Relaxed structures from a DFT study of these cases:
- Ca3Hf2O7 (Cmc21)
- Ruddlesden-Popper Ca3Hf2O7; stress-free
- perovskite CaHfO3; stress-free
- rock-salt CaO; stress-free

They can include metastable forms, forms that only their symmetry keeps from distorting, and reference structures, such as a clean host or a free molecule. Many lattices were held, and may come from another functional. Learned potentials proposed many of the starting structures, and made any amorphous part.

A crystal, started in the Ruddlesden–Popper n = 2 structure (Ca3Hf2O7), relaxed in PBEsol with the lattice free:
{"group": "Cmc2_1", "cell": {"a": 19.688, "b": 5.58, "c": 5.74}, "sites": [["Ca", "4a", 0, 0.2396, 0.5523], ["Ca", "8b", 0.1929, 0.2418, 0.4453], ["Hf", "8b", 0.1014, 0.2509, 0.9999], ["O", "4a", 0, 0.3555, 0.9621], ["O", "8b", 0.0792, 0.0536, 0.3043], ["O", "8b", 0.1225, 0.4477, 0.7026], ["O", "8b", 0.2011, 0.1513, 0.0452]]}

A crystal, started in the Ruddlesden–Popper n = 2 structure (Ca3Hf2O7), relaxed in r2SCAN+rVV10 with the lattice free:
{"group": "Cmc2_1", "cell": {"a": 19.729, "b": 5.582, "c": 5.74}, "sites": [["Ca", "4a", 0, 0.2394, 0.5525], ["Ca", "8b", 0.1927, 0.2426, 0.4459], ["Hf", "8b", 0.1012, 0.2509, 0.0002], ["O", "4a", 0, 0.3543, 0.9634], ["O", "8b", 0.0793, 0.0531, 0.3036], ["O", "8b", 0.1219, 0.4479, 0.7029], ["O", "8b", 0.201, 0.1529, 0.0439]]}

A crystal, started in the Ruddlesden–Popper n = 2 structure (Ca3Hf2O7), relaxed in LDA with the lattice free:
{"group": "Cmc2_1", "cell": {"a": 19.468, "b": 5.521, "c": 5.696}, "sites": [["Ca", "4a", 0, 0.2383, 0.5548], ["Ca", "8b", 0.1931, 0.2435, 0.4432], ["Hf", "8b", 0.1015, 0.2507, 0.9999], ["O", "4a", 0, 0.3588, 0.9602], ["O", "8b", 0.0785, 0.0546, 0.3048], ["O", "8b", 0.1233, 0.447, 0.7021], ["O", "8b", 0.2014, 0.148, 0.0468]]}
